Relaxed surfaces of PtZn6O8 (Fm-3m)

Miller indices refer to the conventional cell with roughly a = 8.6 Å. A slab's termination, or an adsorbate's site, needn't be the most stable one. Unless it was free, the lattice is the bulk crystal's, which may come from another functional.

A (100) slab (24 O, 3 Pt and 18 Zn atoms), relaxed in r2SCAN with the first 15 atoms held:
45
Lattice="6.0568 0 0 0 6.0568 0 0 0 25.0548" pbc="T T F"
O 3.028 3.028 11.393
O 3.028 0 11.521
Zn 1.514 1.514 11.521
Zn 4.543 1.514 11.521
O 0 3.028 11.521
Zn 1.514 4.543 11.521
Zn 4.543 4.543 11.521
O 0 0 11.648
Pt 0 0 13.662
Zn 3.028 0 13.662
O 1.424 1.424 13.662
O 4.633 1.424 13.662
Zn 0 3.028 13.662
O 1.424 4.633 13.662
O 4.633 4.633 13.662
O 5.51 5.925 6.803
Zn 4.088 4.736 7.136
Zn 1.731 1.653 7.249
Zn 4.878 1.584 7.296
O 0.309 2.929 7.295
O 3.354 2.922 7.308
O 2.519 5.968 7.271
Zn 0.919 4.836 7.45
O 4.499 1.597 9.399
Zn 0.042 3.011 9.408
Pt 3.085 3.019 9.371
O 1.61 4.419 9.436
O 4.464 4.476 9.368
Zn 2.993 6.044 9.387
O 1.664 1.583 9.451
O 0 0 15.675
O 3.028 0 15.755
Zn 1.478 1.494 15.829
Zn 4.564 1.479 15.83
O 0 3.028 15.755
Zn 1.494 4.578 15.828
Zn 4.578 4.563 15.829
O 3.028 3.028 16.007
Zn 3.026 0 17.907
O 4.311 1.492 17.906
O 1.493 1.744 17.906
Zn 0.001 3.031 17.907
Pt 3.028 3.027 17.934
O 4.563 4.312 17.905
O 1.743 4.562 17.905

A (110) slab (32 O, 4 Pt and 24 Zn atoms), relaxed in r2SCAN:
60
Lattice="6.0568 0 0 0 8.5656 0 0 0 26.3336" pbc="T T F"
O 1.442 0.134 7.081
O 4.615 0.134 7.081
Zn 1.608 2.007 7.236
Zn 4.448 2.007 7.236
O 3.028 3.189 7.176
Zn 3.028 7.789 7.579
O 0 2.109 8.339
Pt 0 0.043 8.522
Zn 3.028 4.423 8.618
O 3.028 6.304 8.718
O 0 6.65 8.84
O 1.351 0.128 10.02
O 4.706 0.128 10.02
Zn 1.545 6.577 10.035
Zn 4.512 6.577 10.035
O 1.64 4.006 10.139
O 4.417 4.006 10.139
Zn 1.479 2.028 10.316
Zn 4.578 2.028 10.316
O 3.028 6.234 11.534
Pt 3.028 4.197 11.598
Zn 0 4.304 11.581
O 3.028 2.202 11.686
O 0 6.357 11.687
Zn 0 8.516 11.655
O 0 2.191 11.767
O 1.64 4.278 13.057
O 4.417 4.278 13.057
Zn 1.539 6.418 13.074
Zn 4.518 6.418 13.074
Zn 1.49 2.135 13.259
Zn 4.567 2.135 13.259
O 1.389 8.56 13.277
O 4.668 8.56 13.277
O 3.028 2.075 14.646
O 0 6.484 14.647
O 3.028 6.474 14.567
Zn 3.028 4.233 14.679
Pt 0 8.48 14.736
Zn 3.028 0.021 14.752
O 0 1.951 14.8
Zn 1.549 6.311 16.018
Zn 4.507 6.311 16.018
O 1.388 8.289 16.195
O 4.668 8.289 16.195
Zn 1.484 2.295 16.298
Zn 4.573 2.295 16.298
O 1.678 4.411 16.314
O 4.379 4.411 16.314
O 3.028 2.367 17.494
O 0 2.021 17.615
Zn 0 0.14 17.715
Pt 3.028 4.326 17.812
O 3.028 6.392 17.995
Zn 0 3.506 18.755
Zn 1.42 6.289 19.097
Zn 4.637 6.289 19.097
O 0 7.472 19.157
O 1.586 4.417 19.253
O 4.47 4.417 19.253

A (311) slab (32 O, 4 Pt and 24 Zn atoms), relaxed in r2SCAN with the first 23 atoms held:
60
Lattice="6.0568 0 0 -3.0284 10.0441 0 0 0 24.4349" pbc="T T F"
O 3.028 9.185 10.753
O 1.424 4.191 10.907
O 4.633 4.191 10.907
O 0 9.131 10.868
Zn 1.514 0.457 11.514
Zn 4.543 0.457 11.514
Pt 0 5.479 11.514
Zn 3.028 5.479 11.514
O -1.424 6.766 12.121
O 1.424 6.766 12.121
O 0 1.826 12.16
O 3.028 1.772 12.275
Zn 1.514 3.196 12.805
Zn 4.543 3.196 12.805
Zn 0 8.218 12.805
O 0 4.62 13.335
O 3.028 4.565 13.451
O -1.424 9.669 13.489
O 1.424 9.669 13.489
Zn 0 0.913 14.097
Pt 3.028 0.913 14.097
Zn -1.514 5.935 14.097
Zn 1.514 5.935 14.097
O 0 1.181 7.211
Zn 1.468 2.36 7.685
Zn 4.589 2.36 7.685
O 3.028 3.4 7.736
Zn 3.028 7.576 7.913
O 0 3.751 8.398
O -1.578 8.774 8.402
O 1.578 8.774 8.402
Pt 0 0.061 8.914
Zn 1.512 4.856 8.946
Zn 4.545 4.856 8.946
O 3.028 6.056 9.045
Zn 0 9.973 8.988
O 1.48 1.27 9.507
O 4.577 1.27 9.507
O 0 6.388 9.68
Zn 0 2.709 10.319
Zn -1.458 7.8 10.318
Zn 1.458 7.8 10.318
O 1.59 2.219 14.604
O 4.467 2.219 14.604
O 0 7.287 14.559
O 3.028 7.33 14.944
Zn -1.448 8.635 15.573
Zn 1.448 8.635 15.573
Zn 3.028 3.698 15.669
O 0 9.997 15.86
O 1.59 5.145 15.974
O 4.467 5.145 15.974
O 0 0.405 16.192
Zn 1.567 1.389 16.63
Zn 4.489 1.389 16.63
Zn 0 6.272 16.67
Pt 3.028 6.41 16.651
O 3.028 2.417 17.182
O -1.499 7.522 17.182
O 1.499 7.522 17.182

A (210) slab (48 O, 6 Pt and 36 Zn atoms), relaxed in r2SCAN with the first 30 atoms held:
90
Lattice="8.5656 0 0 -4.2828 9.5766 0 0 0 24.9258" pbc="T T F"
O 0 9.462 10.941
Zn 2.141 0 10.998
Zn 6.424 0 10.998
O -2.141 4.788 10.998
Zn 0 4.788 10.998
O 2.141 4.788 10.998
Zn 4.283 4.788 10.998
O 0 0.114 11.055
O 0 6.761 11.841
Pt 0 1.915 11.955
O 2.014 1.915 11.955
O 6.552 1.915 11.955
Zn -2.141 6.704 11.955
Zn 2.141 6.704 11.955
O 4.283 6.646 12.07
O 0 3.716 12.856
Zn 2.141 3.831 12.913
Zn 6.424 3.831 12.913
O -2.141 8.619 12.913
Zn 0 8.619 12.913
O 2.141 8.619 12.913
Zn 4.283 8.619 12.913
O 4.283 3.945 12.97
O 0 1.015 13.756
Zn 2.141 0.958 13.871
Zn 6.424 0.958 13.871
O -2.269 5.746 13.871
O 2.269 5.746 13.871
Pt 4.283 5.746 13.871
O 4.283 0.9 13.985
O 0.239 1.702 7.023
Zn 2.05 1.996 7.247
O 3.976 2.002 7.157
O 2.035 6.793 7.317
O -1.916 6.872 7.278
Zn 0.031 6.869 7.277
Zn -1.091 2.78 7.387
Zn 4.059 6.83 7.543
Pt 4.235 3.746 8.049
O 4.245 8.636 7.99
O 6.265 3.851 8.135
O 2.268 3.777 8.234
Zn -2.315 8.528 8.235
O 0.118 8.635 8.266
Zn 2.231 8.629 8.251
Zn 4.342 0.941 8.875
Zn -0.002 0.814 8.965
Zn 2.025 5.635 9.007
O 4.355 5.553 8.973
Zn -2.092 5.742 8.957
O 2.132 0.835 9.072
O 6.454 0.963 9.104
O -0.004 5.821 9.194
O 4.294 2.978 9.839
O -0.004 2.813 10.138
Zn 2.091 2.831 10.059
Zn 6.427 2.842 10.071
O -2.005 7.652 10.109
Pt 0.013 7.671 10.059
O 2.024 7.656 10.118
Zn 4.26 2.88 14.749
Zn 2.044 7.547 14.723
O 4.277 7.563 14.739
O 2.082 2.861 14.763
O 6.499 2.89 14.789
Zn 0.035 3.082 14.78
Zn -2.118 7.621 14.764
O -0.016 7.83 14.866
O 4.232 4.849 15.705
O 2.228 0.123 15.836
Zn -1.972 4.791 15.825
Pt 4.235 0.024 15.86
O 6.285 0.19 16.002
Zn 2.141 4.858 16.008
O 0.082 4.654 16.082
O -2.034 6.633 16.546
O 4.229 1.884 16.594
O 2.061 6.81 16.616
Zn 2.258 1.967 16.659
Zn 6.172 2.052 16.732
Zn 4.493 6.514 16.745
Zn 0.036 6.742 16.725
Zn 2.86 8.548 17.2
O 6.713 3.646 17.547
O 1.894 3.568 17.584
Zn -2.222 8.418 17.604
O -0.294 8.587 17.589
Pt 0.015 3.455 17.929
O 4.506 8.062 17.891
O -0.021 2.571 19.449

A (210) slab (48 O, 6 Pt and 36 Zn atoms), relaxed in r2SCAN with the first 30 atoms held:
90
Lattice="8.5656 0 0 -4.2828 9.5766 0 0 0 24.9258" pbc="T T F"
O 0 9.462 10.941
Zn 2.141 0 10.998
Zn 6.424 0 10.998
O -2.141 4.788 10.998
Zn 0 4.788 10.998
O 2.141 4.788 10.998
Zn 4.283 4.788 10.998
O 0 0.114 11.055
O 0 6.761 11.841
Pt 0 1.915 11.955
O 2.014 1.915 11.955
O 6.552 1.915 11.955
Zn -2.141 6.704 11.955
Zn 2.141 6.704 11.955
O 4.283 6.646 12.07
O 0 3.716 12.856
Zn 2.141 3.831 12.913
Zn 6.424 3.831 12.913
O -2.141 8.619 12.913
Zn 0 8.619 12.913
O 2.141 8.619 12.913
Zn 4.283 8.619 12.913
O 4.283 3.945 12.97
O 0 1.015 13.756
Zn 2.141 0.958 13.871
Zn 6.424 0.958 13.871
O -2.269 5.746 13.871
O 2.269 5.746 13.871
Pt 4.283 5.746 13.871
O 4.283 0.9 13.985
O 0.241 1.709 7.02
Zn 2.053 2.002 7.243
O 3.977 2.004 7.157
O 2.033 6.798 7.317
O -1.914 6.876 7.277
Zn 0.032 6.874 7.276
Zn -1.085 2.793 7.381
Zn 4.057 6.83 7.542
Pt 4.235 3.752 8.046
O 4.244 8.638 7.988
O 6.267 3.854 8.136
O 2.267 3.781 8.233
Zn -2.315 8.531 8.234
O 0.118 8.639 8.27
Zn 2.231 8.631 8.252
Zn 4.344 0.948 8.872
Zn -0.003 0.818 8.959
Zn 2.024 5.635 9.004
O 4.356 5.558 8.976
Zn -2.093 5.745 8.954
O 2.127 0.836 9.073
O 6.457 0.962 9.108
O -0.004 5.822 9.195
O 4.294 2.974 9.847
O -0.003 2.814 10.141
Zn 2.096 2.831 10.055
Zn 6.423 2.842 10.066
O -2.005 7.653 10.111
Pt 0.013 7.672 10.059
O 2.024 7.657 10.12
Zn 4.261 2.879 14.744
Zn 2.042 7.548 14.719
O 4.277 7.562 14.742
O 2.085 2.863 14.767
O 6.497 2.89 14.793
Zn 0.036 3.072 14.772
Zn -2.117 7.622 14.761
O -0.018 7.833 14.868
O 4.232 4.85 15.707
O 2.228 0.128 15.839
Zn -1.967 4.79 15.816
Pt 4.234 0.027 15.861
O 6.284 0.192 16.004
Zn 2.138 4.859 15.998
O 0.081 4.638 16.082
O -2.026 6.632 16.546
O 4.23 1.887 16.595
O 2.051 6.808 16.614
Zn 2.262 1.973 16.66
Zn 6.172 2.054 16.733
Zn 4.501 6.509 16.745
Zn 0.034 6.749 16.728
Zn 2.859 8.54 17.193
O 6.718 3.647 17.549
O 1.891 3.573 17.586
Zn -2.224 8.421 17.601
O -0.297 8.594 17.593
Pt 0.016 3.483 17.944
O 4.505 8.058 17.888
O -0.016 2.648 19.49
